Relaxed structures from a DFT study of the reaction Si-N + H2O → Si-OH + H-N of one molecule with one Si-N bond in amorphous SiOCN with 11% H (modelled as Si40O40N18C10H14)

They can include metastable forms, forms that only their symmetry keeps from distorting, and reference structures, such as a clean host or a free molecule. Many lattices were held, and may come from another functional. Learned potentials proposed many of the starting structures, and made any amorphous part.

A cell of the film after the reaction (10 C, 16 H, 18 N, 41 O and 40 Si atoms), relaxed in r2SCAN+rVV10:
125
Lattice="11.2097 -0.1051 0.1623 -0.1026 11.5566 -0.0833 0.1609 -0.0828 11.475" pbc="T T T"
O 4.055 5.942 0.03
H 6.278 1.826 0.221
Si 4.425 4.354 0.172
O 11.117 1.37 0.32
Si 5.182 7.061 0.262
Si 0.676 10.101 0.306
C 6.145 0.746 0.395
H 1.603 7.922 0.403
Si 3.484 9.278 0.546
Si 8.302 7.168 0.644
O 10.403 9.272 0.558
N 1.813 8.863 0.738
C 6.73 6.154 0.793
Si 7.905 0.307 1.004
Si 4.33 0.586 0.956
H 0.309 3.75 1.054
O 4.478 8.171 1.201
O 3.884 10.624 1.35
O 8.783 1.658 1.363
O 1.067 11.201 1.48
Si 10.405 1.683 1.715
N 0.056 3.239 1.895
N 4.848 4.207 1.9
O 8.984 7.086 2.085
O 4.015 1.675 2.181
O 7.733 10.879 2.238
Si 6.151 5.293 2.316
H 1.132 9.045 2.357
N 7.61 4.558 2.842
Si 0.467 11.066 3.046
N 10.574 0.62 3.065
Si 4.501 2.98 3.112
Si 8.733 5.864 3.124
H 9.776 9.17 3.081
O 0.604 9.437 3.097
O 10.088 5.093 3.346
Si 11.2 3.951 3.521
O 5.736 6.378 3.486
O 6.682 8.855 3.573
Si 7.751 10.084 3.664
O 5.969 2.668 3.792
O 8.461 1.99 3.922
Si 7.464 3.27 3.987
O 1.131 5.04 3.95
N 9.312 9.421 3.956
Si 9.922 1.471 4.4
Si 6.603 7.444 4.388
O 10.849 2.8 4.617
H 2.411 2.972 4.556
C 8.334 6.773 4.61
H 0.827 8.28 4.635
O 0.904 11.375 4.639
C 3.445 3.29 4.756
O 7.363 10.976 4.991
Si 9.554 8.116 5.07
C 0.139 7.653 5.201
H 3.859 2.443 5.336
Si 0.554 5.858 5.295
N 7.83 3.965 5.5
N 9.837 0.492 5.783
Si 8.652 5.45 5.783
O 5.86 7.766 5.787
Si 0.19 0.065 6.13
O 4.066 5.984 6.079
Si 3.172 4.623 6.198
N 10.317 5.123 6.166
Si 8.247 0.158 6.307
O 1.706 5.361 6.33
H 0.266 7.934 6.259
O 8.972 8.628 6.511
O 7.45 1.539 6.663
O 0.793 1.373 6.854
Si 4.838 7.168 6.881
Si 7.747 3.11 6.969
O 7.946 6.046 7.089
O 0.147 10.411 7.159
O 4.141 8.436 7.617
O 8.3 10.859 7.594
H 3.439 11.325 7.642
O 3.343 3.861 7.663
Si 10.469 4.486 7.738
N 9.153 3.407 7.929
H 1.632 7.66 7.85
Si 8.594 9.291 7.922
N 6.547 3.869 7.957
O 0.529 3.699 8.062
O 5.513 6.356 8.092
Si 6.892 5.547 8.181
Si 0.589 2.095 8.291
N 3.21 10.881 8.524
O 7.172 8.809 8.577
Si 0.315 9.633 8.647
C 1.651 8.358 8.693
O 10.552 5.777 8.765
Si 3.304 9.198 8.802
O 4.751 2.123 9.049
Si 3.311 2.948 9.03
N 2.066 1.762 9.069
C 9.839 8.757 9.226
Si 6.149 2.888 9.298
N 10.357 1.53 9.367
O 7.489 1.929 9.463
Si 8.99 2.621 9.467
C 7.784 6.211 9.611
Si 9.573 6.771 9.571
H 1.437 7.753 9.586
Si 2.504 0.272 9.809
Si 7.087 7.887 9.898
C 0.759 10.857 10.074
O 5.57 7.739 10.336
O 3.745 9.319 10.394
Si 10.629 0.391 10.62
N 6.01 3.925 10.664
H 6.284 0.242 10.85
C 3.098 3.627 10.78
N 8.818 3.777 10.776
H 2.402 4.476 10.798
Si 7.437 4.887 10.894
Si 9.347 9.462 10.923
H 9.682 4.249 11.044
O 3.441 0.65 11.138
N 9.048 11.148 11.086
O 9.781 6.557 11.21
H 2.597 2.789 11.267
N 7.968 8.523 11.316

A cell of the film after the gas was taken out (10 C, 14 H, 18 N, 40 O and 40 Si atoms), relaxed in r2SCAN+rVV10:
122
Lattice="11.2097 -0.1051 0.1623 -0.1026 11.5566 -0.0833 0.1609 -0.0828 11.475" pbc="T T T"
H 6.2 1.789 0.182
Si 4.404 4.378 0.169
Si 5.143 7.083 0.202
H 1.663 7.777 0.342
C 6.105 0.709 0.387
O 11.167 1.192 0.513
O 10.255 9.052 0.468
Si 3.41 9.267 0.538
Si 0.514 9.831 0.482
Si 8.213 7.214 0.615
N 1.793 8.717 0.711
C 6.677 6.173 0.756
Si 7.888 0.33 0.964
Si 4.293 0.579 0.986
H 0.259 3.745 1.058
O 4.498 8.22 1.148
O 8.765 1.685 1.324
O 3.72 10.637 1.36
Si 10.355 1.696 1.796
N 4.827 4.265 1.91
O 0.506 10.498 1.983
N 11.206 3.16 2.077
O 8.847 7.206 2.075
O 4.04 1.706 2.194
O 7.761 10.939 2.212
Si 6.134 5.364 2.308
N 7.607 4.65 2.86
Si 4.47 3.039 3.122
Si 8.736 5.961 3.099
N 10.455 0.753 3.215
O 10.149 5.262 3.212
Si 11.162 4.048 3.5
O 5.782 6.487 3.467
Si 10.872 10.728 3.488
O 6.869 8.919 3.586
Si 7.894 10.174 3.631
H 0.734 7.927 3.846
O 5.925 2.811 3.856
N 9.545 9.639 3.882
O 8.372 2.083 3.967
Si 7.426 3.394 4.024
O 1.134 5.059 3.962
Si 6.668 7.523 4.387
Si 9.834 1.643 4.511
H 2.355 3.019 4.553
C 8.413 6.882 4.6
O 10.734 2.986 4.661
O 0.558 10.951 4.738
C 3.393 3.32 4.755
C 0.267 7.725 4.822
Si 9.678 8.235 4.944
O 7.413 11.048 4.944
H 3.802 2.462 5.323
Si 0.591 5.938 5.279
N 7.87 4.072 5.526
H 0.782 8.389 5.534
Si 8.691 5.572 5.805
O 5.867 7.827 5.76
N 9.783 0.643 5.893
O 4.093 5.994 6.036
Si 3.168 4.653 6.202
N 10.352 5.272 6.21
Si 8.192 0.212 6.325
O 1.727 5.455 6.337
Si 11.28 -0.087 6.39
O 9.172 8.682 6.447
O 7.392 1.596 6.669
O 0.813 1.315 6.849
Si 4.836 7.202 6.84
Si 7.759 3.16 6.971
O 7.931 6.143 7.087
O 0.044 10.456 7.333
O 4.112 8.451 7.589
O 8.239 10.826 7.553
H 3.29 11.339 7.648
O 3.319 3.867 7.664
Si 10.494 4.502 7.742
H 1.572 7.707 7.785
N 9.179 3.408 7.928
Si 8.618 9.258 7.852
O 0.548 3.669 7.993
N 6.55 3.895 7.951
O 5.498 6.372 8.044
Si 6.877 5.572 8.154
Si 0.596 2.07 8.292
O 7.179 8.733 8.454
N 3.144 10.877 8.537
C 1.624 8.336 8.681
O 10.554 5.732 8.839
Si 3.271 9.193 8.795
Si 0.279 9.597 8.756
O 4.753 2.13 9.025
Si 3.3 2.93 9.028
N 2.055 1.733 9.093
C 9.791 8.716 9.213
Si 6.146 2.901 9.288
N 10.399 1.554 9.469
O 7.494 1.948 9.459
Si 9.004 2.632 9.487
H 1.45 7.661 9.53
C 7.749 6.195 9.593
Si 9.535 6.742 9.586
Si 7.034 7.871 9.815
Si 2.466 0.233 9.871
O 5.511 7.717 10.245
C 0.742 10.778 10.232
O 3.713 9.347 10.386
Si 10.659 0.358 10.713
N 5.986 3.923 10.663
C 3.084 3.625 10.776
N 8.799 3.791 10.782
H 2.381 4.468 10.779
H 6.223 0.183 10.851
Si 7.409 4.894 10.887
Si 9.255 9.439 10.868
H 9.652 4.274 11.067
N 9.04 11.133 11.091
O 3.42 0.683 11.164
O 9.686 6.526 11.227
N 7.854 8.539 11.242
H 2.589 2.789 11.271
O 4.169 5.879 11.483

A cell of the film with the gas or its products, at a minimum along the reaction's path (10 C, 16 H, 18 N, 41 O and 40 Si atoms), relaxed in r2SCAN+rVV10:
125
Lattice="11.8071 -0.0246 -0.1788 -0.0242 11.4162 0.0065 -0.1796 0.0069 11.4107" pbc="T T T"
O 5.93 7.739 -0.062
Si 10.088 10.139 -0.102
C 2.275 3.491 0.049
Si 5.239 6.23 -0.038
C 0.793 0.802 0.069
Si 7.734 4.791 0.337
C 3.355 6.591 0.348
Si 9.052 7.572 0.275
Si 10.817 3.936 0.458
N 1.578 9.351 0.64
C 4.315 9.615 0.646
H 3.867 10.602 0.559
O 4.031 1.284 0.771
N 6.143 5.116 1.046
Si 1.317 2.346 1.115
Si 2.994 8.421 1.129
Si 2.675 5.117 1.318
H 5.172 9.663 1.33
C 9.218 4.327 1.358
N 10.89 10.026 1.413
Si 0.737 10.675 1.374
O -0.022 3.115 1.685
H 9.07 3.383 1.902
N 9.224 7.7 1.967
H 9.334 5.118 2.112
Si 3.9 1.669 2.336
O 2.348 2.238 2.409
Si 5.437 4.256 2.403
O 3.901 4.769 2.363
H 0.365 5.397 2.398
O 5.188 2.628 2.537
H 8.384 7.832 2.526
Si 10.509 8.732 2.491
C 1.411 5.533 2.67
O 2.753 8.091 2.702
O 1.321 11.095 2.841
O 0.068 7.936 2.885
Si 1.479 7.27 3.304
O 3.842 0.456 3.401
H 1.631 4.801 3.458
H 8.441 1.853 3.624
N 6.418 4.444 3.764
O 9.944 9.239 3.928
H 6.72 5.395 3.975
Si 2.386 0.058 4.08
H 9.338 3.298 4.083
C 8.658 2.526 4.469
H 1.664 2.305 4.571
O 10.365 0.264 4.84
O 1.593 7.569 4.909
O 2.607 10.085 4.901
Si 7.091 3.403 4.986
C 1.709 1.4 5.192
Si 10.47 10.103 5.177
H 0.659 1.126 5.344
Si 1.631 9.029 5.633
Si 9.595 1.47 5.659
O 6.066 2.346 5.697
O 0.169 9.708 5.685
H 8.935 7.632 5.817
O 7.478 4.519 6.062
H 0.759 6.33 6.163
N 8.139 7.136 6.206
O 10.779 2.19 6.521
O 9.535 9.735 6.455
O 8.533 0.684 6.623
O 9.979 5.058 6.61
Si 8.44 5.536 6.802
Si 2.37 1.942 6.866
N 0.781 5.657 6.921
N 6.837 9.782 6.933
O 3.927 1.54 6.971
O 2.442 3.566 7.056
O 5.62 7.348 7.118
O 2.092 8.729 7.129
Si 5.462 1.986 7.16
O 3.591 5.923 7.246
Si 7.066 8.077 7.16
Si 8.353 10.596 7.177
Si 2.243 5.085 7.571
Si 11.233 5.148 7.638
O 4.094 10.31 7.757
O 6.104 0.682 7.891
Si 11.547 2.126 7.952
Si 5.67 10.54 8.047
N 1.269 1.337 8.102
O 5.707 3.242 8.149
Si 4.619 6.717 8.24
O 8.626 2.774 8.259
O 8.013 5.418 8.359
Si 2.905 9.366 8.362
H 8.519 1.837 8.469
N 0.004 3.753 8.716
O 10.715 6.237 8.758
N 7.587 7.945 8.818
O 8.507 10.531 8.799
O 10.764 1.123 8.971
H 8.444 3.243 9.088
N 2.129 5.315 9.298
C 3.724 8.011 9.282
Si 7.323 6.399 9.446
N 1.808 10.232 9.401
Si 1.683 0.526 9.62
Si 5.82 3.934 9.595
C 5.535 5.747 9.572
Si 7.649 9.423 9.667
N 5.987 9.95 9.659
O 3.136 1.25 9.823
Si 1.026 4.263 10.11
Si 2.466 6.84 10.063
N 0.911 7.591 10.084
Si 11.342 6.575 10.216
O 11.087 9.812 10.186
Si 0.806 9.253 10.439
O 7.234 3.771 10.478
Si 4.896 8.919 10.534
Si 10.707 1.249 10.588
O 4.764 3.186 10.56
O 10.214 2.771 10.828
Si 3.49 2.334 10.968
N 8.023 6.282 11.004
O 9.522 0.287 11.117
N 8.508 9.174 11.112
N -0.146 5.088 11.155
O 10.427 7.396 11.24

A cell of the film with the gas or its products, at a minimum along the reaction's path (10 C, 16 H, 18 N, 41 O and 40 Si atoms), relaxed in r2SCAN+rVV10:
125
Lattice="11.8071 -0.0246 -0.1788 -0.0242 11.4162 0.0065 -0.1796 0.0069 11.4107" pbc="T T T"
O 10.577 7.38 -0.103
O 5.913 7.729 -0.068
Si 5.233 6.215 -0.046
Si 10.044 10.121 -0.03
C 0.761 0.782 0.148
C 2.274 3.475 0.074
Si 7.725 4.762 0.3
Si 9.001 7.554 0.28
C 3.343 6.578 0.36
Si 10.816 3.917 0.484
H 3.854 10.595 0.577
N 1.564 9.353 0.656
C 4.303 9.608 0.662
O 4.047 1.288 0.76
N 6.139 5.092 1.027
Si 1.307 2.321 1.146
Si 2.975 8.42 1.145
C 9.197 4.291 1.339
Si 2.683 5.104 1.346
H 5.16 9.653 1.345
Si 0.71 10.655 1.423
N 10.859 9.979 1.482
O -0.027 3.112 1.714
H 9.034 3.338 1.862
N 9.154 7.661 1.973
H 9.299 5.069 2.109
Si 3.91 1.654 2.331
O 2.359 2.227 2.42
Si 5.448 4.243 2.4
O 3.917 4.763 2.371
O 5.198 2.615 2.539
H 0.394 5.296 2.497
H 8.32 7.819 2.533
Si 10.482 8.638 2.507
C 1.44 5.484 2.724
O 2.727 8.073 2.714
O 0.038 7.817 2.809
O 1.314 11.073 2.879
Si 1.458 7.238 3.308
O 3.845 0.436 3.393
H 8.342 1.757 3.533
H 1.728 4.772 3.507
N 6.413 4.442 3.769
H 9.253 3.203 3.964
H 6.726 5.386 3.988
O 9.965 9.018 4.003
Si 2.396 0.049 4.102
C 8.585 2.431 4.369
H 1.649 2.281 4.589
O 10.194 0.121 4.673
O 1.52 7.588 4.903
O 2.612 10.068 4.916
Si 7.067 3.344 4.95
C 1.709 1.379 5.212
Si 10.423 10.023 5.174
H 0.661 1.086 5.337
Si 9.557 1.377 5.537
H 8.758 7.587 5.618
Si 1.6 9.043 5.642
O 5.985 2.345 5.669
O 0.154 9.759 5.7
O 7.587 4.404 6.03
H 0.744 6.348 6.123
N 8.028 7.121 6.15
O 10.898 1.963 6.274
O 10.001 5.248 6.546
O 9.508 9.714 6.482
O 8.506 0.674 6.582
Si 8.411 5.543 6.752
Si 2.235 1.996 6.916
N 6.808 9.794 6.933
O 2.237 3.642 7.008
N 0.779 5.838 7.002
O 3.827 1.694 7.087
O 5.563 7.399 7.139
Si 7.027 8.092 7.148
O 2.066 8.722 7.133
Si 5.401 2.008 7.152
Si 8.33 10.608 7.182
O 3.596 5.913 7.251
Si 2.218 5.145 7.573
Si 11.194 5.339 7.622
O 4.045 10.323 7.768
O 6.028 0.684 7.856
Si 11.14 2.113 7.907
O 9.528 2.815 8.008
Si 5.629 10.541 8.04
O 5.831 3.248 8.105
N 1.102 1.485 8.152
O 7.981 5.411 8.304
Si 4.594 6.734 8.259
Si 2.849 9.389 8.374
N 11.655 3.825 8.611
H 8.937 2.521 8.711
O 10.641 6.302 8.82
N 7.582 7.94 8.797
O 8.476 10.539 8.806
O 10.8 0.954 9.058
H 10.784 3.821 9.172
N 2.113 5.325 9.305
C 3.681 8.025 9.299
Si 7.316 6.388 9.414
N 1.717 10.259 9.378
Si 1.547 0.574 9.582
Si 5.832 3.918 9.565
C 5.523 5.739 9.562
N 5.96 9.939 9.649
Si 7.629 9.419 9.659
O 3.037 1.221 9.831
Si 2.442 6.857 10.088
N 0.884 7.599 10.117
Si 1.065 4.294 10.173
Si 11.318 6.6 10.272
O 11.041 9.799 10.255
O 4.723 3.149 10.453
O 7.225 3.738 10.457
Si 4.874 8.919 10.541
Si 0.773 9.274 10.46
Si 10.704 1.188 10.654
O 10.271 2.758 10.806
Si 3.47 2.304 10.942
N 8.015 6.256 10.972
N 8.468 9.159 11.12
O 9.491 0.281 11.225
N -0.156 5.091 11.179

A cell of the film after the reaction (10 C, 16 H, 18 N, 41 O and 40 Si atoms), relaxed in r2SCAN+rVV10:
125
Lattice="11.8071 -0.0246 -0.1788 -0.0242 11.4162 0.0065 -0.1796 0.0069 11.4107" pbc="T T T"
O 10.578 7.38 -0.104
O 5.913 7.73 -0.068
Si 5.232 6.216 -0.046
Si 10.044 10.12 -0.031
C 2.274 3.477 0.076
C 0.762 0.782 0.152
Si 7.724 4.761 0.299
Si 9.002 7.553 0.28
C 3.342 6.579 0.359
Si 10.815 3.917 0.483
H 3.853 10.597 0.574
N 1.563 9.352 0.656
C 4.302 9.609 0.661
O 4.045 1.289 0.761
N 6.138 5.092 1.026
Si 1.307 2.323 1.148
Si 2.975 8.421 1.144
C 9.195 4.289 1.336
Si 2.683 5.107 1.346
H 5.159 9.656 1.345
Si 0.709 10.655 1.423
N 10.858 9.979 1.481
O -0.028 3.114 1.714
H 9.033 3.335 1.858
N 9.156 7.659 1.972
H 9.298 5.065 2.107
Si 3.909 1.655 2.332
O 2.358 2.229 2.422
Si 5.447 4.246 2.401
O 3.917 4.768 2.374
O 5.196 2.618 2.539
H 0.391 5.305 2.49
H 8.322 7.813 2.533
Si 10.48 8.64 2.509
C 1.437 5.489 2.72
O 2.728 8.076 2.713
O 0.039 7.828 2.826
O 1.314 11.071 2.88
Si 1.461 7.241 3.31
O 3.843 0.437 3.393
H 8.339 1.748 3.532
H 1.72 4.775 3.504
N 6.414 4.442 3.769
H 9.252 3.196 3.956
H 6.727 5.386 3.99
O 9.951 9.025 4
Si 2.394 0.049 4.103
C 8.584 2.425 4.365
H 1.637 2.28 4.586
O 10.204 0.122 4.679
Si 7.068 3.341 4.948
O 1.535 7.582 4.907
O 2.609 10.07 4.92
C 1.704 1.379 5.21
Si 10.421 10.02 5.174
H 0.658 1.081 5.34
Si 9.558 1.377 5.537
H 8.754 7.583 5.612
Si 1.602 9.039 5.643
O 5.986 2.343 5.668
O 0.15 9.742 5.695
O 7.592 4.399 6.029
H 0.744 6.342 6.122
N 8.026 7.118 6.149
O 10.893 1.974 6.276
O 10.002 5.245 6.547
O 9.508 9.712 6.483
O 8.507 0.673 6.579
Si 8.411 5.541 6.751
Si 2.236 1.997 6.912
N 6.808 9.794 6.932
O 2.244 3.642 7.008
N 0.779 5.835 7.001
O 3.827 1.688 7.08
O 5.562 7.402 7.139
Si 7.027 8.092 7.147
O 2.066 8.722 7.136
Si 5.4 2.006 7.15
Si 8.331 10.608 7.182
O 3.596 5.917 7.25
Si 2.22 5.145 7.573
Si 11.195 5.337 7.622
O 4.046 10.324 7.769
O 6.028 0.685 7.856
Si 11.141 2.113 7.909
O 9.528 2.803 8.017
Si 5.629 10.541 8.039
N 1.103 1.484 8.146
O 5.824 3.249 8.103
O 7.979 5.41 8.303
Si 4.594 6.737 8.258
Si 2.849 9.391 8.375
N 11.657 3.824 8.613
H 8.96 2.553 8.756
O 10.641 6.301 8.819
N 7.583 7.94 8.796
O 8.477 10.54 8.806
O 10.814 0.948 9.062
H 10.79 3.823 9.177
N 2.115 5.325 9.304
C 3.681 8.026 9.299
Si 7.316 6.387 9.413
N 1.716 10.261 9.378
Si 1.544 0.576 9.58
Si 5.829 3.919 9.563
C 5.523 5.74 9.561
N 5.961 9.938 9.649
Si 7.629 9.419 9.658
O 3.033 1.226 9.83
Si 2.442 6.858 10.087
N 0.884 7.6 10.115
Si 1.067 4.295 10.174
Si 11.318 6.6 10.271
O 11.041 9.799 10.254
O 4.721 3.15 10.453
O 7.224 3.739 10.454
Si 4.875 8.92 10.541
Si 0.773 9.274 10.459
Si 10.707 1.186 10.657
O 10.272 2.756 10.805
Si 3.469 2.306 10.943
N 8.015 6.256 10.971
N 8.468 9.158 11.12
O 9.491 0.28 11.224
N -0.157 5.091 11.177
